Relaxed structures: amorphous Al0.6Y0.4O0.91N0.39 on 4H-SiC

The learned potential PET-MAD made the insulator by melting and quenching. DFT then relaxed each cell, the stacks only partly.

A periodic stack with two interfaces, and hydrogen caps where the channel is cut (Al29C120H24N22O51Si120Y19), relaxed in r2SCAN:
385
Lattice="9.2284 5.328 0 -9.2284 5.328 0 0 0 45.8706" pbc="T T T"
Si -4.552 2.678 0.028
Si -6.144 5.276 0.029
Si -1.538 7.997 0.018
Si -0.001 10.643 0.049
Si 1.587 2.647 0.062
Si 0.012 5.311 0.124
C -3.041 1.761 0.604
C 0.008 1.772 0.633
C -4.58 4.438 0.638
C -1.539 4.423 0.602
C 4.619 4.426 0.555
C 1.58 4.451 0.629
C -3.062 7.095 0.592
C 0.013 7.103 0.636
C 3.111 7.118 0.586
C 1.53 9.735 0.637
C -1.534 9.76 0.625
C -6.123 7.077 0.667
Si -3.063 1.774 2.497
Si -0.006 1.777 2.513
Si -4.604 4.443 2.51
Si -1.548 4.432 2.5
Si 1.553 4.441 2.519
Si 4.613 4.436 2.481
Si 7.689 4.439 2.514
Si -6.145 7.099 2.526
Si -3.077 7.097 2.497
Si 0.002 7.108 2.527
Si 3.083 7.106 2.5
Si 1.537 9.759 2.519
C -1.538 0.888 3.142
C 1.538 0.888 3.142
C -6.152 3.552 3.142
C -3.076 3.552 3.142
C 0 3.552 3.142
C 3.076 3.552 3.142
C 6.152 3.552 3.142
C -4.614 6.216 3.142
C -1.538 6.216 3.142
C 1.538 6.216 3.142
C 4.614 6.216 3.142
C 0 8.88 3.142
Si -1.538 0.888 5.036
Si 1.538 0.888 5.036
Si -6.152 3.552 5.036
Si -3.076 3.552 5.036
Si 0 3.552 5.036
Si 3.076 3.552 5.036
Si 6.152 3.552 5.036
Si -4.614 6.216 5.036
Si -1.538 6.216 5.036
Si 1.538 6.216 5.036
Si 4.614 6.216 5.036
Si 0 8.88 5.036
C -3.076 1.776 5.666
C 0 1.776 5.666
C 3.076 1.776 5.666
C -7.69 4.44 5.666
C -4.614 4.44 5.666
C -1.538 4.44 5.666
C 1.538 4.44 5.666
C 4.614 4.44 5.666
C 7.69 4.44 5.666
C -3.076 7.104 5.666
C 0 7.104 5.666
C 3.076 7.104 5.666
Si -3.076 1.776 7.554
Si 0 1.776 7.554
Si 3.076 1.776 7.554
Si -7.69 4.44 7.554
Si -4.614 4.44 7.554
Si -1.538 4.44 7.554
Si 1.538 4.44 7.554
Si 4.614 4.44 7.554
Si 7.69 4.44 7.554
Si -3.076 7.104 7.554
Si 0 7.104 7.554
Si 3.076 7.104 7.554
C 0 0 8.178
C -4.614 2.664 8.178
C -1.538 2.664 8.178
C 1.538 2.664 8.178
C 4.614 2.664 8.178
C -6.152 5.328 8.178
C -3.076 5.328 8.178
C 0 5.328 8.178
C 3.076 5.328 8.178
C 6.152 5.328 8.178
C -1.538 7.992 8.178
C 1.538 7.992 8.178
Si 0 0 10.071
Si -4.614 2.664 10.071
Si -1.538 2.664 10.071
Si 1.538 2.664 10.071
Si 4.614 2.664 10.071
Si -6.152 5.328 10.071
Si -3.076 5.328 10.071
Si 0 5.328 10.071
Si 3.076 5.328 10.071
Si 6.152 5.328 10.071
Si -1.538 7.992 10.071
Si 1.538 7.992 10.071
C -3.076 1.776 10.702
C 0 1.776 10.702
C 3.076 1.776 10.702
C -7.69 4.44 10.702
C -4.614 4.44 10.702
C -1.538 4.44 10.702
C 1.538 4.44 10.702
C 4.614 4.44 10.702
C 7.69 4.44 10.702
C -3.076 7.104 10.702
C 0 7.104 10.702
C 3.076 7.104 10.702
H -3.076 1.776 11.772
H 0 1.776 11.772
H 3.076 1.776 11.772
H -7.69 4.44 11.772
H -4.614 4.44 11.772
H -1.538 4.44 11.772
H 1.538 4.44 11.772
H 4.614 4.44 11.772
H 7.69 4.44 11.772
H -3.076 7.104 11.772
H 0 7.104 11.772
H 3.076 7.104 11.772
H -3.076 1.776 15.632
H 0 1.776 15.632
H 3.076 1.776 15.632
H -7.69 4.44 15.632
H -4.614 4.44 15.632
H -1.538 4.44 15.632
H 1.538 4.44 15.632
H 4.614 4.44 15.632
H 7.69 4.44 15.632
H -3.076 7.104 15.632
H 0 7.104 15.632
H 3.076 7.104 15.632
C -3.076 1.776 16.702
C 0 1.776 16.702
C 3.076 1.776 16.702
C -7.69 4.44 16.702
C -4.614 4.44 16.702
C -1.538 4.44 16.702
C 1.538 4.44 16.702
C 4.614 4.44 16.702
C 7.69 4.44 16.702
C -3.076 7.104 16.702
C 0 7.104 16.702
C 3.076 7.104 16.702
Si 0 0 17.333
Si -4.614 2.664 17.333
Si -1.538 2.664 17.333
Si 1.538 2.664 17.333
Si 4.614 2.664 17.333
Si -6.152 5.328 17.333
Si -3.076 5.328 17.333
Si 0 5.328 17.333
Si 3.076 5.328 17.333
Si 6.152 5.328 17.333
Si -1.538 7.992 17.333
Si 1.538 7.992 17.333
C 0 0 19.227
C -4.614 2.664 19.227
C -1.538 2.664 19.227
C 1.538 2.664 19.227
C 4.614 2.664 19.227
C -6.152 5.328 19.227
C -3.076 5.328 19.227
C 0 5.328 19.227
C 3.076 5.328 19.227
C 6.152 5.328 19.227
C -1.538 7.992 19.227
C 1.538 7.992 19.227
Si -3.076 1.776 19.85
Si 0 1.776 19.85
Si 3.076 1.776 19.85
Si -7.69 4.44 19.85
Si -4.614 4.44 19.85
Si -1.538 4.44 19.85
Si 1.538 4.44 19.85
Si 4.614 4.44 19.85
Si 7.69 4.44 19.85
Si -3.076 7.104 19.85
Si 0 7.104 19.85
Si 3.076 7.104 19.85
C -3.076 1.776 21.738
C 0 1.776 21.738
C 3.076 1.776 21.738
C -7.69 4.44 21.738
C -4.614 4.44 21.738
C -1.538 4.44 21.738
C 1.538 4.44 21.738
C 4.614 4.44 21.738
C 7.69 4.44 21.738
C -3.076 7.104 21.738
C 0 7.104 21.738
C 3.076 7.104 21.738
Si -1.538 0.888 22.369
Si 1.538 0.888 22.369
Si -6.152 3.552 22.369
Si -3.076 3.552 22.369
Si 0 3.552 22.369
Si 3.076 3.552 22.369
Si 6.152 3.552 22.369
Si -4.614 6.216 22.369
Si -1.538 6.216 22.369
Si 1.538 6.216 22.369
Si 4.614 6.216 22.369
Si 0 8.88 22.369
C -1.538 0.888 24.262
C 1.538 0.888 24.262
C -6.152 3.552 24.262
C -3.076 3.552 24.262
C 0 3.552 24.262
C 3.076 3.552 24.262
C 6.152 3.552 24.262
C -4.614 6.216 24.262
C -1.538 6.216 24.262
C 1.538 6.216 24.262
C 4.614 6.216 24.262
C 0 8.88 24.262
Si -3.082 1.782 24.919
Si 0 1.779 24.911
Si 3.07 1.789 24.911
Si -4.617 4.429 24.896
Si -1.546 4.436 24.886
Si 1.537 4.437 24.905
Si 4.607 4.44 24.913
Si 7.688 4.444 24.874
Si -3.083 7.096 24.85
Si 0.007 7.102 24.869
Si 3.076 7.112 24.913
Si 1.539 9.763 24.876
C -3.094 7.078 26.728
C -3.094 1.79 26.818
C -0.011 1.783 26.822
C 3.061 1.807 26.835
C -4.641 4.431 26.785
C -1.567 4.443 26.772
C 4.593 4.441 26.831
C 7.673 4.435 26.758
C 1.522 4.452 26.788
C -0.008 7.109 26.751
C 3.062 7.132 26.817
C 1.525 9.767 26.753
Si -1.572 7.967 27.246
Si -1.56 2.675 27.428
Si -6.182 5.34 27.354
Si -3.113 5.305 27.356
Si -0.024 5.339 27.387
Si 6.145 5.342 27.441
Si 9.219 5.322 27.361
Si 3.035 5.374 27.427
Si -4.584 7.977 27.399
Si 1.517 7.999 27.412
Si 1.507 2.702 27.537
Si 4.599 7.989 27.564
O -1.606 7.877 28.939
O -6.179 5.329 28.998
O -0.108 5.29 28.999
O 6.202 5.355 29.041
O 0.036 10.444 29.007
O -1.48 2.796 29.09
O -3.28 5.414 29.058
O 2.988 5.486 29.062
O -4.331 7.874 29.08
O 1.292 8.038 29.091
N -4.631 2.755 29.28
N 1.436 2.791 29.282
Al -0.24 8.798 29.608
Al -0.131 3.75 29.837
Al -4.797 4.495 29.826
Al -2.915 6.996 29.865
Y 3.392 3.74 30.242
Y -7.681 6.103 30.613
Y 6.43 6.826 30.556
Y 2.723 7.05 30.82
O -0.633 8.953 31.236
O -0.554 1.374 31.483
O -0.421 4.34 31.504
N -5.258 4.922 31.509
O 6.014 4.99 31.743
N -2.65 6.903 31.674
O 2.666 2.311 31.762
O 2.863 5.035 31.877
O 4.541 7.419 32.132
Al -1.73 5.309 32.319
Al -2.31 8.869 32.357
N 1.46 7.51 32.666
Al 0.407 8.938 32.669
Al -4.666 3.771 32.815
O -2.82 3.925 32.917
O -7.992 5.231 32.859
Y -4.893 6.691 32.883
Y 1.195 3.549 32.954
Al -0.543 0.695 33.116
Y 4.551 5.522 33.347
O 5.431 3.297 33.486
N -1.06 9.593 33.631
O -0.856 5.806 33.842
Al 0.802 6.626 34.084
N -0.613 2.175 34.264
O 2.22 1.882 34.408
Al -2.386 2.813 34.418
N -5.29 4.794 34.413
Al -7.056 5.349 34.431
O 1.702 5.097 34.537
O 5.648 6.842 34.731
Al -3.534 8.573 35.223
Al -1.69 5.752 35.419
O 0.268 7.747 35.402
Al 0.743 1.813 35.486
O -3.22 6.77 35.469
Al -0.648 9.393 35.463
O 4.106 3.989 35.642
N -2.57 4.132 35.687
Al -4.139 5.121 35.928
N -8.317 5.28 35.865
Al 2.372 4.329 36.051
N 6.892 4.094 36.291
O 1.006 3.189 36.592
Y 5.112 5.679 37.029
O -0.926 5.761 37.003
O 2.718 5.671 37.103
Y -1.31 3.576 37.41
Y 0.907 6.973 37.471
Y -6.667 4.884 37.72
N -4.548 5.522 37.714
Y -2.81 7.656 37.982
O -2.664 1.785 38.332
O 2.642 8.206 38.414
O -0.734 8.487 38.431
N 5.488 4.332 38.819
Y 7.591 5.117 39.132
O -1.864 3.983 39.481
N 0.772 6.549 39.65
O -7.149 5.639 39.666
Al 2.412 7.268 39.923
Y -3.861 5.223 40.035
Al -2.645 2.504 40.128
N -2.307 6.827 40.094
Al 4.354 4.464 40.24
Al -0.6 7.769 40.155
O 2.999 3.255 40.482
Y -0.348 5.074 40.707
O 3.554 6.109 40.707
O -1.595 1.311 40.753
Al -6.471 6.867 40.812
N -0.561 9.446 41.022
Al 1.2 9.952 40.986
O 2.295 8.551 41.207
N -3.659 3.239 41.538
N -4.89 6.471 41.692
O 5.241 4.168 41.781
O 1.417 0.844 41.929
O -0.566 6.807 42.029
O 0.873 4.033 42.081
Y -2.812 7.675 42.182
Y 3.554 7.446 42.632
Y 7.686 5.66 42.668
Y 3.166 3.748 42.799
Al -3.037 3.567 43.285
Al -4.794 5.994 43.45
Al 0.141 3.612 43.578
Al -0.021 7.008 43.629
Al -7.67 6.181 43.666
N -1.463 2.754 43.984
N -3.174 5.3 44.006
O 3.147 5.478 44.125
N 1.575 2.626 44.218
O -4.381 2.728 44.249
N -6.236 5.252 44.208
O 6.263 5.298 44.203
O -4.643 7.773 44.176
O 1.478 7.785 44.18
O -1.412 7.935 44.235
O 0.072 0.062 44.251
O 0.036 5.322 44.316
Si -1.516 2.647 45.768
Si -3.062 5.326 45.752
Si 6.171 5.317 45.807
Si 3.109 5.36 45.788
Si -4.608 7.954 45.85
Si 1.561 7.975 45.85

A periodic stack with two interfaces, and hydrogen caps where the channel is cut (Al29C120H24N22O51Si120Y19), relaxed in r2SCAN:
385
Lattice="9.2284 5.328 0 -9.2284 5.328 0 0 0 45.8874" pbc="T T T"
Si 1.459 2.675 0.002
Si 4.57 7.998 -0.004
Si -1.572 2.666 0.131
Si 9.201 5.333 0.077
Si -0.057 5.353 0.105
C 3.044 1.808 0.55
C 1.502 4.448 0.645
C 4.575 4.443 0.556
C -7.667 4.48 0.584
C -4.636 4.456 0.593
C -3.091 7.098 0.569
C -0.012 7.137 0.634
C 3.031 7.12 0.573
C 6.105 7.096 0.647
C -0.029 1.776 0.669
C -1.563 4.446 0.703
C 7.661 4.447 0.66
Si -0.002 1.774 2.541
Si 3.072 1.78 2.482
Si -7.676 4.446 2.49
Si -4.621 4.445 2.492
Si 1.536 4.439 2.525
Si 4.606 4.437 2.486
Si 7.683 4.438 2.522
Si -3.078 7.101 2.491
Si -0.001 7.115 2.518
Si 3.066 7.108 2.496
Si 6.142 7.096 2.524
Si -1.545 4.442 2.554
C -1.538 0.888 3.142
C 1.538 0.888 3.142
C -6.152 3.552 3.142
C -3.076 3.552 3.142
C 0 3.552 3.142
C 3.076 3.552 3.142
C 6.152 3.552 3.142
C -4.614 6.216 3.142
C -1.538 6.216 3.142
C 1.538 6.216 3.142
C 4.614 6.216 3.142
C 0 8.88 3.142
Si -1.538 0.888 5.036
Si 1.538 0.888 5.036
Si -6.152 3.552 5.036
Si -3.076 3.552 5.036
Si 0 3.552 5.036
Si 3.076 3.552 5.036
Si 6.152 3.552 5.036
Si -4.614 6.216 5.036
Si -1.538 6.216 5.036
Si 1.538 6.216 5.036
Si 4.614 6.216 5.036
Si 0 8.88 5.036
C -3.076 1.776 5.666
C 0 1.776 5.666
C 3.076 1.776 5.666
C -7.69 4.44 5.666
C -4.614 4.44 5.666
C -1.538 4.44 5.666
C 1.538 4.44 5.666
C 4.614 4.44 5.666
C 7.69 4.44 5.666
C -3.076 7.104 5.666
C 0 7.104 5.666
C 3.076 7.104 5.666
Si -3.076 1.776 7.554
Si 0 1.776 7.554
Si 3.076 1.776 7.554
Si -7.69 4.44 7.554
Si -4.614 4.44 7.554
Si -1.538 4.44 7.554
Si 1.538 4.44 7.554
Si 4.614 4.44 7.554
Si 7.69 4.44 7.554
Si -3.076 7.104 7.554
Si 0 7.104 7.554
Si 3.076 7.104 7.554
C 0 0 8.178
C -4.614 2.664 8.178
C -1.538 2.664 8.178
C 1.538 2.664 8.178
C 4.614 2.664 8.178
C -6.152 5.328 8.178
C -3.076 5.328 8.178
C 0 5.328 8.178
C 3.076 5.328 8.178
C 6.152 5.328 8.178
C -1.538 7.992 8.178
C 1.538 7.992 8.178
Si 0 0 10.071
Si -4.614 2.664 10.071
Si -1.538 2.664 10.071
Si 1.538 2.664 10.071
Si 4.614 2.664 10.071
Si -6.152 5.328 10.071
Si -3.076 5.328 10.071
Si 0 5.328 10.071
Si 3.076 5.328 10.071
Si 6.152 5.328 10.071
Si -1.538 7.992 10.071
Si 1.538 7.992 10.071
C -3.076 1.776 10.702
C 0 1.776 10.702
C 3.076 1.776 10.702
C -7.69 4.44 10.702
C -4.614 4.44 10.702
C -1.538 4.44 10.702
C 1.538 4.44 10.702
C 4.614 4.44 10.702
C 7.69 4.44 10.702
C -3.076 7.104 10.702
C 0 7.104 10.702
C 3.076 7.104 10.702
H -3.076 1.776 11.772
H 0 1.776 11.772
H 3.076 1.776 11.772
H -7.69 4.44 11.772
H -4.614 4.44 11.772
H -1.538 4.44 11.772
H 1.538 4.44 11.772
H 4.614 4.44 11.772
H 7.69 4.44 11.772
H -3.076 7.104 11.772
H 0 7.104 11.772
H 3.076 7.104 11.772
H -3.076 1.776 15.632
H 0 1.776 15.632
H 3.076 1.776 15.632
H -7.69 4.44 15.632
H -4.614 4.44 15.632
H -1.538 4.44 15.632
H 1.538 4.44 15.632
H 4.614 4.44 15.632
H 7.69 4.44 15.632
H -3.076 7.104 15.632
H 0 7.104 15.632
H 3.076 7.104 15.632
C -3.076 1.776 16.702
C 0 1.776 16.702
C 3.076 1.776 16.702
C -7.69 4.44 16.702
C -4.614 4.44 16.702
C -1.538 4.44 16.702
C 1.538 4.44 16.702
C 4.614 4.44 16.702
C 7.69 4.44 16.702
C -3.076 7.104 16.702
C 0 7.104 16.702
C 3.076 7.104 16.702
Si 0 0 17.333
Si -4.614 2.664 17.333
Si -1.538 2.664 17.333
Si 1.538 2.664 17.333
Si 4.614 2.664 17.333
Si -6.152 5.328 17.333
Si -3.076 5.328 17.333
Si 0 5.328 17.333
Si 3.076 5.328 17.333
Si 6.152 5.328 17.333
Si -1.538 7.992 17.333
Si 1.538 7.992 17.333
C 0 0 19.227
C -4.614 2.664 19.227
C -1.538 2.664 19.227
C 1.538 2.664 19.227
C 4.614 2.664 19.227
C -6.152 5.328 19.227
C -3.076 5.328 19.227
C 0 5.328 19.227
C 3.076 5.328 19.227
C 6.152 5.328 19.227
C -1.538 7.992 19.227
C 1.538 7.992 19.227
Si -3.076 1.776 19.85
Si 0 1.776 19.85
Si 3.076 1.776 19.85
Si -7.69 4.44 19.85
Si -4.614 4.44 19.85
Si -1.538 4.44 19.85
Si 1.538 4.44 19.85
Si 4.614 4.44 19.85
Si 7.69 4.44 19.85
Si -3.076 7.104 19.85
Si 0 7.104 19.85
Si 3.076 7.104 19.85
C -3.076 1.776 21.738
C 0 1.776 21.738
C 3.076 1.776 21.738
C -7.69 4.44 21.738
C -4.614 4.44 21.738
C -1.538 4.44 21.738
C 1.538 4.44 21.738
C 4.614 4.44 21.738
C 7.69 4.44 21.738
C -3.076 7.104 21.738
C 0 7.104 21.738
C 3.076 7.104 21.738
Si -1.538 0.888 22.369
Si 1.538 0.888 22.369
Si -6.152 3.552 22.369
Si -3.076 3.552 22.369
Si 0 3.552 22.369
Si 3.076 3.552 22.369
Si 6.152 3.552 22.369
Si -4.614 6.216 22.369
Si -1.538 6.216 22.369
Si 1.538 6.216 22.369
Si 4.614 6.216 22.369
Si 0 8.88 22.369
C -1.538 0.888 24.262
C 1.538 0.888 24.262
C -6.152 3.552 24.262
C -3.076 3.552 24.262
C 0 3.552 24.262
C 3.076 3.552 24.262
C 6.152 3.552 24.262
C -4.614 6.216 24.262
C -1.538 6.216 24.262
C 1.538 6.216 24.262
C 4.614 6.216 24.262
C 0 8.88 24.262
Si 0.017 1.785 24.91
Si -7.687 4.44 24.895
Si -4.615 4.435 24.868
Si -1.54 4.436 24.864
Si 1.542 4.428 24.922
Si 4.618 4.45 24.9
Si -6.148 7.101 24.894
Si -3.058 7.098 24.907
Si -0.003 7.104 24.891
Si 3.07 7.088 24.889
Si 6.158 7.099 24.886
Si -1.532 9.761 24.911
C -4.606 4.404 26.743
C -1.538 4.425 26.729
C -3.052 1.768 26.782
C 0.065 1.799 26.81
C -7.661 4.439 26.8
C 1.553 4.406 26.849
C 4.637 4.462 26.794
C -6.092 7.089 26.809
C -3.018 7.071 26.815
C 0.01 7.089 26.771
C 3.065 7.062 26.764
C -1.503 9.757 26.786
Si -0.019 5.306 27.346
Si 4.596 7.941 27.33
Si -4.518 8.021 27.325
Si -1.5 2.674 27.351
Si -6.104 5.296 27.368
Si -3.075 5.263 27.391
Si 6.2 5.316 27.404
Si 1.531 7.978 27.355
Si 0.032 0.019 27.458
Si 1.639 2.646 27.526
Si 3.077 5.303 27.54
Si -1.48 8.002 27.535
O -1.506 2.697 29.022
O -3.159 4.925 29.026
O -0.293 5.287 28.977
O 4.373 7.928 28.962
O 1.46 7.968 29.018
O -4.42 8.073 28.972
N 0.042 0.192 29.122
O -5.912 5.353 29.093
O 6.345 5.365 29.059
O 2.098 2.653 29.224
N 2.953 5.356 29.247
N -1.399 8.002 29.253
Al -1.459 0.987 29.751
Al -5.55 7.01 29.758
Al 2.756 7.074 29.895
Al -4.53 4.001 30.047
Al -1.651 4.304 30.098
Al -0.314 6.758 30.06
Al 1.913 4.294 30.439
Y -7.96 4.627 30.639
Y -2.922 8.855 30.551
O 3.178 8.637 30.927
O -3.096 3.484 31.026
O 0.156 3.762 31.038
N 1.347 6.29 31.196
N -1.5 5.852 31.27
N -4.589 6.705 31.303
N 7.573 6.2 31.514
O 2.703 3.534 32.03
Al -2.911 2.032 32.089
Al 0.042 5.287 32.112
O -7.412 6.202 32.229
Al -2.961 6.306 32.334
Al -5.93 7.19 32.434
O 0.576 8.999 32.549
Y -0.065 2.232 32.705
O 4.698 7.247 32.819
Y 2.454 7.654 32.834
N -2.476 8.075 33.019
Al -0.872 8.8 33.626
N -2.149 2.592 33.766
N 0.062 4.669 33.803
N -3.267 5.099 33.794
Al -4.091 3.259 33.971
O -5.19 7.244 34.134
N -5.884 4.092 34.239
Y 2.683 4.229 34.325
Al -1.683 4.29 34.34
O 8.295 5.117 34.369
Y -7.899 5.169 34.361
Al -3.599 8.274 34.496
O 1.139 2.014 34.643
O 4.87 4.514 34.74
O 2.36 6.406 34.667
Al -4.749 5.534 34.788
O 0.091 8.181 35.047
Y 6.511 6.106 35.172
O -4.147 2.474 35.638
Y 0.32 6.05 35.694
O -2.885 7.817 36.07
Y 2.913 8.007 36.13
O -1.361 4.404 36.165
O 1.848 4.305 36.373
Y 0.125 2.667 36.459
N -4.487 5.316 36.608
O -7.463 4.952 36.75
N -1.712 1.59 37.135
Al -3.791 6.924 37.244
O 1.109 7.23 37.308
O 3.727 2.232 37.407
Y -3.166 3.459 37.364
Y -0.036 8.978 37.391
Al -6.037 5.737 37.563
Al 2.663 3.581 37.741
O 3.783 7.676 38.153
O 1.307 2.663 38.409
O 3.332 4.658 39.019
O -3.367 6.832 38.985
N -1.395 9.377 39.189
Y -1.443 0.984 39.264
N -5.778 5.168 39.299
Al 3.988 6.308 39.342
Al 2.965 8.719 39.433
O 1.227 9 39.511
O -3.317 3.881 39.633
Y 5.761 3.682 39.887
N 5.721 6.126 39.884
Al -4.083 5.51 40.013
Y 1.631 3.617 40.55
Y -7.518 5.906 40.617
Al -0.222 8.953 40.571
O -0.003 2.11 40.712
Al -3.757 2.479 40.73
N 3.566 7.573 40.77
N 2.859 2.126 41.646
O -3.894 5.856 41.776
O -2.908 8.559 41.822
N 0.046 10.27 41.834
O 0.028 7.701 41.855
N 1.003 5.112 41.964
O -2.681 2.757 42.075
Y 2.185 6.96 42.461
Y -1.448 6.263 42.692
Y -0.551 1.585 42.79
Al -5.201 6.678 42.839
Al -0.035 9.099 43.307
Al 6.179 3.614 43.481
Al -3.142 3.391 43.608
Al 1.29 4.45 43.603
O -5.919 5.594 44.115
O -4.471 7.951 44.117
N -1.508 8.101 44.126
O -4.61 2.7 44.243
O 1.206 2.804 44.243
O -2.937 5.088 44.222
O 6.131 5.203 44.22
O 2.734 5.35 44.211
O 1.368 8.194 44.183
O -0.101 5.328 44.349
O 9.16 5.309 44.342
O -1.689 2.692 44.39
Si -6.123 5.385 45.728
Si 4.596 2.656 45.823
Si 1.499 8.048 45.845
Si -3.072 5.299 45.883
Si 3.014 5.345 45.857
Si 6.136 5.334 45.858
Si -1.538 8.016 45.854
